Relaxed crystal structures

In32SiP31 (P-43m), relaxed in r2SCAN+rVV10:
{"group": "P-43m", "cell": {"a": 11.781}, "sites": [["In", "4e", 0.1246, 0.1246, 0.1246], ["In", "4e", 0.6251, 0.6251, 0.6251], ["In", "12i", 0.1249, 0.1249, 0.6257], ["In", "12i", 0.3755, 0.3755, 0.1251], ["Si", "1a", 0, 0, 0], ["P", "1b", 0.5, 0.5, 0.5], ["P", "3c", 0, 0.5, 0.5], ["P", "3d", 0.5, 0, 0], ["P", "12i", 0.25, 0.25, 0.5002], ["P", "12i", 0.251, 0.251, 0.0008]]}

In32BP31 (P-43m), relaxed in r2SCAN+rVV10:
{"group": "P-43m", "cell": {"a": 11.736}, "sites": [["In", "4e", 0.1121, 0.1121, 0.1121], ["In", "4e", 0.6252, 0.6252, 0.6252], ["In", "12i", 0.1247, 0.1247, 0.6268], ["In", "12i", 0.3738, 0.3738, 0.1246], ["B", "1a", 0, 0, 0], ["P", "1b", 0.5, 0.5, 0.5], ["P", "3c", 0, 0.5, 0.5], ["P", "3d", 0.5, 0, 0], ["P", "12i", 0.2474, 0.2474, 0.0019], ["P", "12i", 0.2496, 0.2496, 0.5001]]}

In32P31S (P-43m), relaxed in r2SCAN+rVV10:
{"group": "P-43m", "cell": {"a": 11.796}, "sites": [["In", "4e", 0.1249, 0.1249, 0.1249], ["In", "4e", 0.6287, 0.6287, 0.6287], ["In", "12i", 0.1248, 0.1248, 0.625], ["In", "12i", 0.3748, 0.3748, 0.1241], ["P", "1a", 0, 0, 0], ["P", "3c", 0, 0.5, 0.5], ["P", "3d", 0.5, 0, 0], ["P", "12i", 0.25, 0.25, 0.4989], ["P", "12i", 0.2499, 0.2499, 0.9997], ["S", "1b", 0.5, 0.5, 0.5]]}

In32P31F (P-43m), relaxed in r2SCAN+rVV10:
{"group": "P-43m", "cell": {"a": 11.751}, "sites": [["In", "4e", 0.125, 0.125, 0.125], ["In", "4e", 0.6188, 0.6188, 0.6188], ["In", "12i", 0.126, 0.126, 0.6247], ["In", "12i", 0.375, 0.375, 0.1252], ["P", "1a", 0, 0, 0], ["P", "3c", 0, 0.5, 0.5], ["P", "3d", 0.5, 0, 0], ["P", "12i", 0.2502, 0.2502, 0.9999], ["P", "12i", 0.2522, 0.2522, 0.5001], ["F", "1b", 0.5, 0.5, 0.5]]}

In32BP31 (P-43m), relaxed in r2SCANh:
{"group": "P-43m", "cell": {"a": 11.747}, "sites": [["In", "4e", 0.112, 0.112, 0.112], ["In", "4e", 0.6252, 0.6252, 0.6252], ["In", "12i", 0.1247, 0.1247, 0.6268], ["In", "12i", 0.3738, 0.3738, 0.1245], ["B", "1a", 0, 0, 0], ["P", "1b", 0.5, 0.5, 0.5], ["P", "3c", 0, 0.5, 0.5], ["P", "3d", 0.5, 0, 0], ["P", "12i", 0.2476, 0.2476, 0.0018], ["P", "12i", 0.2497, 0.2497, 0.5]]}

In32SbP31 (P-43m), no spin, relaxed in r2SCAN+rVV10:
{"group": "P-43m", "cell": {"a": 11.81}, "sites": [["In", "4e", 0.1342, 0.1342, 0.1342], ["In", "4e", 0.625, 0.625, 0.625], ["In", "12i", 0.125, 0.125, 0.6247], ["In", "12i", 0.3765, 0.3765, 0.1255], ["Sb", "1a", 0, 0, 0], ["P", "1b", 0.5, 0.5, 0.5], ["P", "3c", 0, 0.5, 0.5], ["P", "3d", 0.5, 0, 0], ["P", "12i", 0.2502, 0.2502, 0.5001], ["P", "12i", 0.253, 0.253, -0.0002]]}

In32CP31 (P-43m), relaxed in r2SCAN+rVV10:
{"group": "P-43m", "cell": {"a": 11.718}, "sites": [["In", "4e", 0.109, 0.109, 0.109], ["In", "4e", 0.6252, 0.6252, 0.6252], ["In", "12i", 0.1249, 0.1249, 0.6266], ["In", "12i", 0.3729, 0.3729, 0.1239], ["C", "1a", 0, 0, 0], ["P", "1b", 0.5, 0.5, 0.5], ["P", "3c", 0, 0.5, 0.5], ["P", "3d", 0.5, 0, 0], ["P", "12i", 0.2458, 0.2458, 0.0018], ["P", "12i", 0.2496, 0.2496, 0.4999]]}

In32AsP31 (P-43m), relaxed in r2SCAN+rVV10:
{"group": "P-43m", "cell": {"a": 11.784}, "sites": [["In", "4e", 0.1279, 0.1279, 0.1279], ["In", "4e", 0.625, 0.625, 0.625], ["In", "12i", 0.125, 0.125, 0.6249], ["In", "12i", 0.3755, 0.3755, 0.1252], ["As", "1a", 0, 0, 0], ["P", "1b", 0.5, 0.5, 0.5], ["P", "3c", 0, 0.5, 0.5], ["P", "3d", 0.5, 0, 0], ["P", "12i", 0.2501, 0.2501, 0.5], ["P", "12i", 0.251, 0.251, 0.9998]]}

In32P31N (P-43m), relaxed in r2SCAN+rVV10:
{"group": "P-43m", "cell": {"a": 11.713}, "sites": [["In", "4e", 0.125, 0.125, 0.125], ["In", "4e", 0.6102, 0.6102, 0.6102], ["In", "12i", 0.1274, 0.1274, 0.6241], ["In", "12i", 0.375, 0.375, 0.1257], ["P", "1a", 0, 0, 0], ["P", "3c", 0, 0.5, 0.5], ["P", "3d", 0.5, 0, 0], ["P", "12i", 0.2504, 0.2504, 0.9998], ["P", "12i", 0.2551, 0.2551, 0.5005], ["N", "1b", 0.5, 0.5, 0.5]]}

In32GeP31 (P-43m), relaxed in r2SCAN+rVV10:
{"group": "P-43m", "cell": {"a": 11.786}, "sites": [["In", "4e", 0.126, 0.126, 0.126], ["In", "4e", 0.6251, 0.6251, 0.6251], ["In", "12i", 0.1249, 0.1249, 0.6255], ["In", "12i", 0.3756, 0.3756, 0.1252], ["Ge", "1a", 0, 0, 0], ["P", "1b", 0.5, 0.5, 0.5], ["P", "3c", 0, 0.5, 0.5], ["P", "3d", 0.5, 0, 0], ["P", "12i", 0.25, 0.25, 0.5001], ["P", "12i", 0.2513, 0.2513, 0.0005]]}

In32P31O (P-43m), relaxed in r2SCAN+rVV10:
{"group": "P-43m", "cell": {"a": 11.727}, "sites": [["In", "4e", 0.1251, 0.1251, 0.1251], ["In", "4e", 0.6128, 0.6128, 0.6128], ["In", "12i", 0.127, 0.127, 0.6243], ["In", "12i", 0.375, 0.375, 0.1254], ["P", "1a", 0, 0, 0], ["P", "3c", 0, 0.5, 0.5], ["P", "3d", 0.5, 0, 0], ["P", "12i", 0.2503, 0.2503, 0.9998], ["P", "12i", 0.2543, 0.2543, 0.5003], ["O", "1b", 0.5, 0.5, 0.5]]}
